Relaxed structures from a DFT study of these cases:
- MoO2Br2 adsorbed on a full inhibitor layer of acetylacetone (enol) (bound by Hacac → C5H7O2* + ½ H2; 3.4 per nm²) on bare TiN(100)
- the reaction MoO2Br2 → MoO2Br* + Br* at a full inhibitor layer of acetylacetone (enol) (bound by Hacac → C5H7O2* + ½ H2; 3.4 per nm²) on bare TiN(100)
- MoO2Br2 adsorbed on a full inhibitor layer of acetylacetone (enol) (bound by Hacac → C5H7O2* + ½ H2; 3.4 per nm²), less one molecule per cell, on bare TiN(100)
- the reaction MoO2Br2 → MoO2Br* + Br* at a full inhibitor layer of acetylacetone (enol) (bound by Hacac → C5H7O2* + ½ H2; 3.4 per nm²), less one molecule per cell, on bare TiN(100)

They can include metastable forms and reference structures, such as a clean host or a free molecule. Learned potentials proposed many of the starting structures, and made any amorphous part.

A slab (Br2C30H42MoN80O14Ti80), relaxed in r2SCAN+rVV10 with the first 80 atoms held:
249
Lattice="13.3585 0 0 0 13.3585 0 0 0 27.5" pbc="T T F"
N 0 0 6
N 6.679 0 6
Ti 4.676 0.668 6
Ti 11.355 0.668 6
N 2.672 1.336 6
N 9.351 1.336 6
Ti 0.668 2.004 6
Ti 7.347 2.004 6
N 5.343 2.672 6
N 12.023 2.672 6
Ti 3.34 3.34 6
Ti 10.019 3.34 6
N 1.336 4.008 6
N 8.015 4.008 6
Ti 6.011 4.676 6
Ti 12.691 4.676 6
N 4.008 5.343 6
N 10.687 5.343 6
Ti 2.004 6.011 6
Ti 8.683 6.011 6
N 0 6.679 6
N 6.679 6.679 6
Ti 4.676 7.347 6
Ti 11.355 7.347 6
N 2.672 8.015 6
N 9.351 8.015 6
Ti 0.668 8.683 6
Ti 7.347 8.683 6
N 5.343 9.351 6
N 12.023 9.351 6
Ti 3.34 10.019 6
Ti 10.019 10.019 6
N 1.336 10.687 6
N 8.015 10.687 6
Ti 6.011 11.355 6
Ti 12.691 11.355 6
N 4.008 12.023 6
N 10.687 12.023 6
Ti 2.004 12.691 6
Ti 8.683 12.691 6
Ti 0 0 8.112
Ti 6.679 0 8.112
N 4.676 0.668 8.112
N 11.355 0.668 8.112
Ti 2.672 1.336 8.112
Ti 9.351 1.336 8.112
N 0.668 2.004 8.112
N 7.347 2.004 8.112
Ti 5.343 2.672 8.112
Ti 12.023 2.672 8.112
N 3.34 3.34 8.112
N 10.019 3.34 8.112
Ti 1.336 4.008 8.112
Ti 8.015 4.008 8.112
N 6.011 4.676 8.112
N 12.691 4.676 8.112
Ti 4.008 5.343 8.112
Ti 10.687 5.343 8.112
N 2.004 6.011 8.112
N 8.683 6.011 8.112
Ti 0 6.679 8.112
Ti 6.679 6.679 8.112
N 4.676 7.347 8.112
N 11.355 7.347 8.112
Ti 2.672 8.015 8.112
Ti 9.351 8.015 8.112
N 0.668 8.683 8.112
N 7.347 8.683 8.112
Ti 5.343 9.351 8.112
Ti 12.023 9.351 8.112
N 3.34 10.019 8.112
N 10.019 10.019 8.112
Ti 1.336 10.687 8.112
Ti 8.015 10.687 8.112
N 6.011 11.355 8.112
N 12.691 11.355 8.112
Ti 4.008 12.023 8.112
Ti 10.687 12.023 8.112
N 2.004 12.691 8.112
N 8.683 12.691 8.112
N -0.001 0.002 10.242
N 6.678 0.002 10.241
Ti 4.64 0.658 10.219
Ti 11.319 0.658 10.221
Ti 0.701 2.004 10.228
Ti 7.38 2.004 10.228
N 5.343 2.671 10.236
N 12.023 2.671 10.237
Ti 3.309 3.336 10.23
Ti 9.989 3.335 10.232
Ti 6.045 4.686 10.215
Ti 12.724 4.686 10.215
N 4.009 5.34 10.241
N 10.688 5.34 10.241
Ti 1.982 6.022 10.223
Ti 8.662 6.021 10.225
Ti 4.671 7.352 10.231
Ti 11.35 7.352 10.231
Ti 0.696 8.669 10.222
Ti 7.376 8.669 10.222
N 5.344 9.351 10.241
N 12.023 9.351 10.241
Ti 3.313 10.036 10.224
Ti 9.993 10.036 10.224
Ti 6.018 11.349 10.231
Ti 12.697 11.349 10.232
Ti 2.026 12.682 10.228
Ti 8.706 12.683 10.227
N 2.672 1.333 10.269
N 9.352 1.333 10.27
N 1.335 4.011 10.26
N 8.015 4.011 10.261
N 6.672 6.686 10.258
N 13.351 6.686 10.258
N 2.679 8.015 10.262
N 9.358 8.015 10.262
N 1.33 10.687 10.265
N 8.01 10.687 10.263
N 4.015 12.017 10.261
N 10.695 12.017 10.261
Ti 5.338 2.672 12.207
Ti 12.018 2.671 12.21
Ti 4.008 5.35 12.221
Ti 10.687 5.35 12.222
Ti 5.344 9.35 12.22
Ti 12.024 9.35 12.221
Ti 0.001 13.349 12.219
Ti 6.68 13.35 12.217
N 4.701 0.675 12.321
N 11.379 0.675 12.324
N 0.655 1.997 12.336
N 7.332 1.997 12.339
N 5.984 4.672 12.304
N 12.664 4.672 12.302
N 2.018 6.008 12.3
N 8.697 6.009 12.302
N 4.672 7.345 12.326
N 11.352 7.345 12.326
N 0.656 8.686 12.291
N 7.335 8.686 12.291
N 3.354 10.011 12.296
N 10.033 10.012 12.296
N 6.015 11.354 12.324
N 12.695 11.353 12.327
N 1.99 12.692 12.304
N 8.669 12.694 12.304
Ti 2.674 1.333 12.436
Ti 9.352 1.334 12.437
N 3.355 3.352 12.36
N 10.035 3.352 12.361
Ti 1.342 4.004 12.395
Ti 8.02 4.005 12.394
Ti 0.007 6.675 12.399
Ti 6.687 6.675 12.397
Ti 2.678 8.016 12.428
Ti 9.357 8.018 12.426
Ti 1.338 10.68 12.438
Ti 8.016 10.681 12.432
Ti 4.006 12.024 12.415
Ti 10.683 12.025 12.415
O 2.804 1.241 14.403
O 9.465 1.257 14.413
O 1.063 4.175 14.366
O 7.742 4.179 14.37
O 6.592 6.774 14.386
O 13.273 6.775 14.384
O 2.619 8.029 14.369
O 9.296 8.041 14.369
O 1.353 10.635 14.382
O 8.024 10.643 14.377
O 4.044 12.001 14.363
O 10.713 12.002 14.365
H 12.253 2.196 14.834
H 5.608 2.192 14.862
H 0.591 1.855 15.175
H 7.301 1.869 15.223
C 0.092 3.94 15.156
C 6.787 3.949 15.179
C 13.118 2.505 15.44
C 6.462 2.513 15.476
C 6.088 6.325 15.462
C 12.76 6.315 15.453
C 3.349 1.269 15.556
C 10.021 1.275 15.562
C 2.282 8.073 15.595
C 8.967 8.091 15.596
C 1.441 10.448 15.637
C 8.116 10.46 15.63
C 4.258 12.292 15.579
C 10.943 12.301 15.576
H 3.424 3.392 15.687
H 9.973 3.404 15.714
C 6.041 4.961 15.798
C 12.697 4.95 15.769
H 3.22 6.182 15.94
H 9.9 6.198 15.941
H 4.858 8.008 15.902
H 11.545 8.004 15.922
H 5.476 10.576 15.944
H 12.145 10.573 15.931
H 0.473 12.319 16.038
H 7.099 12.302 16.03
C 4.037 0.198 16.14
C 10.717 0.208 16.137
C 1.797 9.224 16.229
C 8.481 9.244 16.229
C 3.188 2.542 16.333
C 9.855 2.536 16.366
H 1.527 6.227 16.371
H 8.21 6.256 16.389
C 2.451 6.809 16.39
C 9.139 6.83 16.396
C 12.255 7.34 16.42
C 5.57 7.357 16.415
H 6.146 2.365 16.509
H 12.817 2.35 16.476
C 4.705 11.159 16.452
C 11.411 11.185 16.459
C 1.162 11.626 16.521
C 7.831 11.647 16.505
H 2.146 2.665 16.635
H 5.426 4.679 16.644
H 12.088 4.663 16.617
H 3.856 10.487 16.603
H 8.746 12.232 16.63
H 6.41 7.992 16.708
H 13.102 7.964 16.715
H 10.557 10.534 16.669
H 2.085 12.178 16.711
H 8.841 2.583 16.771
H 11.073 0.347 17.149
H 4.316 0.324 17.177
H 3.796 2.556 17.236
H 10.554 2.58 17.2
H 5.115 6.925 17.302
H 11.805 6.898 17.305
H 1.707 9.176 17.308
H 8.396 9.199 17.308
H 2.69 7.012 17.434
H 9.392 7.039 17.435
H 5.059 11.495 17.424
H 11.819 11.553 17.397
H 0.765 11.33 17.489
H 7.485 11.353 17.495
O 12.915 0.342 18.547
O 2.356 0.631 18.893
Br 0.592 3.561 19.076
Mo 0.81 1.139 19.385
Br 0.541 0.861 21.782

A slab (Br2C30H42MoN80O14Ti80), relaxed in r2SCAN+rVV10 with the first 80 atoms held:
249
Lattice="13.3585 0 0 0 13.3585 0 0 0 27.5" pbc="T T F"
N 0 0 6
N 6.679 0 6
Ti 4.676 0.668 6
Ti 11.355 0.668 6
N 2.672 1.336 6
N 9.351 1.336 6
Ti 0.668 2.004 6
Ti 7.347 2.004 6
N 5.343 2.672 6
N 12.023 2.672 6
Ti 3.34 3.34 6
Ti 10.019 3.34 6
N 1.336 4.008 6
N 8.015 4.008 6
Ti 6.011 4.676 6
Ti 12.691 4.676 6
N 4.008 5.343 6
N 10.687 5.343 6
Ti 2.004 6.011 6
Ti 8.683 6.011 6
N 0 6.679 6
N 6.679 6.679 6
Ti 4.676 7.347 6
Ti 11.355 7.347 6
N 2.672 8.015 6
N 9.351 8.015 6
Ti 0.668 8.683 6
Ti 7.347 8.683 6
N 5.343 9.351 6
N 12.023 9.351 6
Ti 3.34 10.019 6
Ti 10.019 10.019 6
N 1.336 10.687 6
N 8.015 10.687 6
Ti 6.011 11.355 6
Ti 12.691 11.355 6
N 4.008 12.023 6
N 10.687 12.023 6
Ti 2.004 12.691 6
Ti 8.683 12.691 6
Ti 0 0 8.112
Ti 6.679 0 8.112
N 4.676 0.668 8.112
N 11.355 0.668 8.112
Ti 2.672 1.336 8.112
Ti 9.351 1.336 8.112
N 0.668 2.004 8.112
N 7.347 2.004 8.112
Ti 5.343 2.672 8.112
Ti 12.023 2.672 8.112
N 3.34 3.34 8.112
N 10.019 3.34 8.112
Ti 1.336 4.008 8.112
Ti 8.015 4.008 8.112
N 6.011 4.676 8.112
N 12.691 4.676 8.112
Ti 4.008 5.343 8.112
Ti 10.687 5.343 8.112
N 2.004 6.011 8.112
N 8.683 6.011 8.112
Ti 0 6.679 8.112
Ti 6.679 6.679 8.112
N 4.676 7.347 8.112
N 11.355 7.347 8.112
Ti 2.672 8.015 8.112
Ti 9.351 8.015 8.112
N 0.668 8.683 8.112
N 7.347 8.683 8.112
Ti 5.343 9.351 8.112
Ti 12.023 9.351 8.112
N 3.34 10.019 8.112
N 10.019 10.019 8.112
Ti 1.336 10.687 8.112
Ti 8.015 10.687 8.112
N 6.011 11.355 8.112
N 12.691 11.355 8.112
Ti 4.008 12.023 8.112
Ti 10.687 12.023 8.112
N 2.004 12.691 8.112
N 8.683 12.691 8.112
N -0.001 0.002 10.241
N 6.678 0.002 10.24
Ti 4.64 0.657 10.218
Ti 11.319 0.658 10.22
Ti 0.701 2.003 10.227
Ti 7.381 2.004 10.227
N 5.344 2.672 10.236
N 12.023 2.671 10.237
Ti 3.309 3.336 10.229
Ti 9.988 3.336 10.231
Ti 6.046 4.687 10.215
Ti 12.725 4.685 10.214
N 4.009 5.341 10.24
N 10.688 5.341 10.241
Ti 1.982 6.022 10.222
Ti 8.661 6.022 10.224
Ti 4.671 7.353 10.231
Ti 11.349 7.353 10.231
Ti 0.697 8.669 10.221
Ti 7.376 8.668 10.223
N 5.344 9.351 10.241
N 12.024 9.351 10.24
Ti 3.313 10.036 10.223
Ti 9.993 10.037 10.222
Ti 6.018 11.349 10.23
Ti 12.697 11.349 10.231
Ti 2.026 12.682 10.226
Ti 8.707 12.683 10.226
N 2.673 1.333 10.268
N 9.352 1.334 10.27
N 1.336 4.01 10.259
N 8.015 4.011 10.26
N 6.672 6.686 10.258
N 13.351 6.686 10.257
N 2.679 8.015 10.262
N 9.358 8.016 10.263
N 1.33 10.687 10.264
N 8.009 10.687 10.262
N 4.016 12.017 10.26
N 10.695 12.018 10.261
Ti 5.339 2.673 12.206
Ti 12.019 2.673 12.209
Ti 4.007 5.351 12.22
Ti 10.686 5.351 12.222
Ti 5.345 9.35 12.222
Ti 12.024 9.35 12.222
Ti 0.001 13.35 12.219
Ti 6.68 13.351 12.217
N 4.702 0.674 12.321
N 11.38 0.675 12.324
N 0.655 1.997 12.337
N 7.332 1.997 12.34
N 5.985 4.671 12.304
N 12.665 4.671 12.301
N 2.019 6.008 12.297
N 8.698 6.009 12.304
N 4.672 7.346 12.328
N 11.351 7.346 12.328
N 0.657 8.687 12.29
N 7.336 8.688 12.295
N 3.353 10.01 12.296
N 10.033 10.012 12.293
N 6.016 11.354 12.324
N 12.695 11.354 12.326
N 1.99 12.692 12.303
N 8.67 12.694 12.301
Ti 2.675 1.332 12.431
Ti 9.354 1.334 12.435
N 3.356 3.352 12.359
N 10.036 3.352 12.36
Ti 1.343 4.003 12.394
Ti 8.019 4.002 12.392
Ti 0.007 6.674 12.397
Ti 6.687 6.675 12.398
Ti 2.677 8.017 12.429
Ti 9.359 8.02 12.428
Ti 1.337 10.681 12.435
Ti 8.017 10.683 12.429
Ti 4.005 12.023 12.409
Ti 10.684 12.025 12.412
O 2.809 1.235 14.402
O 9.473 1.253 14.41
O 1.078 4.178 14.363
O 7.753 4.166 14.369
O 6.601 6.757 14.383
O 13.281 6.765 14.374
O 2.611 8.027 14.374
O 9.299 8.055 14.378
O 1.351 10.64 14.377
O 8.034 10.667 14.374
O 4.043 11.986 14.36
O 10.713 11.996 14.36
H 5.64 2.176 14.924
H 12.289 2.187 14.882
H 0.636 1.863 15.187
C 0.118 3.94 15.167
C 6.812 3.942 15.198
H 7.341 1.866 15.255
C 12.773 6.312 15.448
C 3.375 1.268 15.544
C 10.048 1.279 15.55
C 6.503 2.508 15.517
C 13.163 2.506 15.467
C 6.094 6.314 15.461
C 2.274 8.081 15.6
C 8.883 8.083 15.58
C 1.446 10.462 15.633
C 8.11 10.477 15.628
C 4.281 12.287 15.569
C 10.955 12.298 15.568
H 3.357 3.396 15.677
H 10.035 3.409 15.685
H 8.842 5.957 15.663
C 6.068 4.957 15.814
C 12.722 4.951 15.779
H 3.155 6.159 15.941
H 4.78 7.94 15.853
H 11.488 7.947 15.916
H 5.495 10.57 15.945
H 12.157 10.572 15.929
H 0.474 12.333 16.033
H 7.111 12.325 16.04
C 4.08 0.203 16.117
C 10.743 0.21 16.122
C 1.801 9.241 16.229
C 8.421 9.243 16.219
C 3.209 2.534 16.332
C 9.905 2.548 16.344
H 1.484 6.278 16.449
C 2.43 6.824 16.409
C 8.957 6.795 16.352
C 12.265 7.35 16.399
C 5.533 7.352 16.381
H 12.891 2.351 16.511
C 4.728 11.161 16.45
C 11.418 11.181 16.452
C 1.175 11.648 16.51
C 7.846 11.666 16.505
H 6.211 2.372 16.559
H 12.124 4.669 16.636
H 6.336 8.048 16.635
H 13.087 8.037 16.612
H 3.876 10.493 16.608
H 8.765 12.247 16.613
H 2.186 2.602 16.711
H 5.46 4.678 16.666
H 10.563 10.528 16.655
H 2.099 12.207 16.674
H 8.895 2.615 16.755
H 9.925 6.7 16.843
H 4.399 0.342 17.141
H 11.118 0.357 17.127
H 8.195 6.742 17.128
H 3.877 2.578 17.19
H 10.612 2.589 17.172
H 5.112 6.93 17.29
H 11.902 6.927 17.334
H 1.713 9.198 17.309
H 8.288 9.178 17.293
H 2.721 7.039 17.437
H 5.087 11.503 17.418
H 11.819 11.547 17.394
H 0.798 11.362 17.49
H 7.515 11.377 17.5
O 13.067 0.492 18.383
Br 0.696 3.681 19.104
Mo 0.53 1.294 19.647
Br 2.861 0.555 19.719
O 13.152 1.076 21.152

A slab (Br2C30H42MoN80O14Ti80, net moment 0.7 μB), relaxed in r2SCAN+rVV10 with the first 80 atoms held:
249
Lattice="13.3585 0 0 0 13.3585 0 0 0 27.5" pbc="T T F"
N 0 0 6
N 6.679 0 6
Ti 4.676 0.668 6
Ti 11.355 0.668 6
N 2.672 1.336 6
N 9.351 1.336 6
Ti 0.668 2.004 6
Ti 7.347 2.004 6
N 5.343 2.672 6
N 12.023 2.672 6
Ti 3.34 3.34 6
Ti 10.019 3.34 6
N 1.336 4.008 6
N 8.015 4.008 6
Ti 6.011 4.676 6
Ti 12.691 4.676 6
N 4.008 5.343 6
N 10.687 5.343 6
Ti 2.004 6.011 6
Ti 8.683 6.011 6
N 0 6.679 6
N 6.679 6.679 6
Ti 4.676 7.347 6
Ti 11.355 7.347 6
N 2.672 8.015 6
N 9.351 8.015 6
Ti 0.668 8.683 6
Ti 7.347 8.683 6
N 5.343 9.351 6
N 12.023 9.351 6
Ti 3.34 10.019 6
Ti 10.019 10.019 6
N 1.336 10.687 6
N 8.015 10.687 6
Ti 6.011 11.355 6
Ti 12.691 11.355 6
N 4.008 12.023 6
N 10.687 12.023 6
Ti 2.004 12.691 6
Ti 8.683 12.691 6
Ti 0 0 8.112
Ti 6.679 0 8.112
N 4.676 0.668 8.112
N 11.355 0.668 8.112
Ti 2.672 1.336 8.112
Ti 9.351 1.336 8.112
N 0.668 2.004 8.112
N 7.347 2.004 8.112
Ti 5.343 2.672 8.112
Ti 12.023 2.672 8.112
N 3.34 3.34 8.112
N 10.019 3.34 8.112
Ti 1.336 4.008 8.112
Ti 8.015 4.008 8.112
N 6.011 4.676 8.112
N 12.691 4.676 8.112
Ti 4.008 5.343 8.112
Ti 10.687 5.343 8.112
N 2.004 6.011 8.112
N 8.683 6.011 8.112
Ti 0 6.679 8.112
Ti 6.679 6.679 8.112
N 4.676 7.347 8.112
N 11.355 7.347 8.112
Ti 2.672 8.015 8.112
Ti 9.351 8.015 8.112
N 0.668 8.683 8.112
N 7.347 8.683 8.112
Ti 5.343 9.351 8.112
Ti 12.023 9.351 8.112
N 3.34 10.019 8.112
N 10.019 10.019 8.112
Ti 1.336 10.687 8.112
Ti 8.015 10.687 8.112
N 6.011 11.355 8.112
N 12.691 11.355 8.112
Ti 4.008 12.023 8.112
Ti 10.687 12.023 8.112
N 2.004 12.691 8.112
N 8.683 12.691 8.112
N -0.001 0.002 10.242
N 6.678 0.002 10.241
Ti 4.64 0.658 10.219
Ti 11.319 0.658 10.221
Ti 0.701 2.004 10.228
Ti 7.381 2.004 10.228
N 5.343 2.672 10.237
N 12.022 2.671 10.238
Ti 3.309 3.335 10.229
Ti 9.988 3.335 10.231
Ti 6.045 4.686 10.216
Ti 12.724 4.686 10.215
N 4.009 5.341 10.24
N 10.688 5.34 10.241
Ti 1.981 6.022 10.222
Ti 8.661 6.021 10.224
Ti 4.671 7.352 10.23
Ti 11.35 7.352 10.23
Ti 0.696 8.669 10.223
Ti 7.375 8.668 10.223
N 5.344 9.351 10.24
N 12.023 9.351 10.241
Ti 3.313 10.036 10.224
Ti 9.993 10.037 10.224
Ti 6.017 11.349 10.231
Ti 12.697 11.349 10.232
Ti 2.026 12.682 10.228
Ti 8.706 12.683 10.228
N 2.672 1.333 10.27
N 9.352 1.333 10.271
N 1.335 4.01 10.26
N 8.015 4.011 10.26
N 6.672 6.685 10.259
N 13.351 6.686 10.258
N 2.679 8.016 10.262
N 9.358 8.016 10.262
N 1.33 10.687 10.265
N 8.01 10.687 10.264
N 4.015 12.017 10.261
N 10.695 12.018 10.262
Ti 5.339 2.673 12.207
Ti 12.018 2.672 12.21
Ti 4.006 5.351 12.219
Ti 10.685 5.351 12.221
Ti 5.344 9.35 12.22
Ti 12.023 9.35 12.221
Ti 0.001 13.349 12.219
Ti 6.68 13.35 12.217
N 4.702 0.675 12.32
N 11.38 0.675 12.325
N 0.655 1.996 12.336
N 7.333 1.997 12.339
N 5.984 4.672 12.305
N 12.664 4.672 12.302
N 2.018 6.008 12.299
N 8.697 6.009 12.302
N 4.672 7.345 12.325
N 11.351 7.345 12.326
N 0.656 8.686 12.29
N 7.335 8.686 12.291
N 3.354 10.012 12.295
N 10.032 10.012 12.296
N 6.015 11.354 12.324
N 12.695 11.353 12.328
N 1.99 12.691 12.304
N 8.669 12.693 12.304
Ti 2.675 1.334 12.439
Ti 9.353 1.335 12.44
N 3.355 3.352 12.358
N 10.035 3.352 12.36
Ti 1.342 4.003 12.397
Ti 8.02 4.004 12.396
Ti 0.006 6.675 12.404
Ti 6.686 6.675 12.402
Ti 2.678 8.016 12.429
Ti 9.357 8.018 12.428
Ti 1.338 10.68 12.441
Ti 8.016 10.681 12.433
Ti 4.006 12.024 12.417
Ti 10.683 12.025 12.418
O 2.809 1.242 14.4
O 9.467 1.259 14.411
O 1.073 4.172 14.362
O 7.752 4.174 14.368
O 6.595 6.765 14.387
O 13.277 6.768 14.382
O 2.623 8.027 14.366
O 9.298 8.041 14.368
O 1.358 10.629 14.381
O 8.026 10.641 14.376
O 4.043 12.001 14.361
O 10.71 12.004 14.364
H 12.273 2.194 14.845
H 5.633 2.19 14.882
H 0.612 1.853 15.185
H 7.325 1.866 15.246
C 0.111 3.936 15.163
C 6.811 3.946 15.195
C 13.139 2.503 15.45
C 6.486 2.512 15.496
C 6.108 6.321 15.473
C 12.777 6.311 15.46
C 3.363 1.276 15.551
C 10.035 1.284 15.555
C 2.295 8.073 15.595
C 8.979 8.095 15.598
C 1.455 10.448 15.636
C 8.128 10.464 15.63
C 4.267 12.298 15.576
C 10.952 12.309 15.573
H 3.446 3.398 15.675
H 10.002 3.414 15.695
C 12.724 4.948 15.784
C 6.076 4.961 15.823
H 3.236 6.183 15.939
H 9.914 6.203 15.942
H 4.876 8.006 15.91
H 11.564 8.002 15.931
H 5.489 10.585 15.941
H 12.153 10.582 15.926
H 0.496 12.324 16.033
H 7.117 12.309 16.026
C 4.053 0.205 16.132
C 10.733 0.219 16.129
C 1.815 9.226 16.229
C 8.498 9.251 16.23
C 3.209 2.55 16.324
C 9.882 2.55 16.352
H 1.545 6.228 16.378
H 8.228 6.264 16.402
C 2.468 6.811 16.391
C 9.157 6.838 16.4
C 12.275 7.337 16.426
C 5.59 7.357 16.422
C 4.719 11.167 16.45
H 6.168 2.369 16.529
H 12.841 2.352 16.488
C 11.427 11.199 16.458
C 1.178 11.626 16.518
C 7.846 11.653 16.503
H 2.17 2.678 16.633
H 12.131 4.664 16.644
H 3.871 10.494 16.603
H 8.762 12.235 16.63
H 5.474 4.683 16.679
H 6.43 7.994 16.71
H 13.124 7.961 16.718
H 10.574 10.551 16.682
H 2.103 12.174 16.717
H 8.87 2.606 16.762
H 11.104 0.363 17.136
H 4.335 0.334 17.168
H 3.82 2.562 17.224
H 10.585 2.593 17.182
H 5.14 6.927 17.313
H 11.832 6.897 17.315
H 1.731 9.181 17.309
H 8.422 9.209 17.31
H 2.71 7.014 17.433
H 9.417 7.05 17.437
H 5.074 11.506 17.42
H 11.844 11.575 17.389
H 0.775 11.333 17.486
H 7.499 11.361 17.493
O 12.906 0.316 18.51
O 2.382 0.619 18.835
Br 0.591 3.556 19.047
Mo 0.825 1.112 19.326
Br 0.569 0.904 21.744
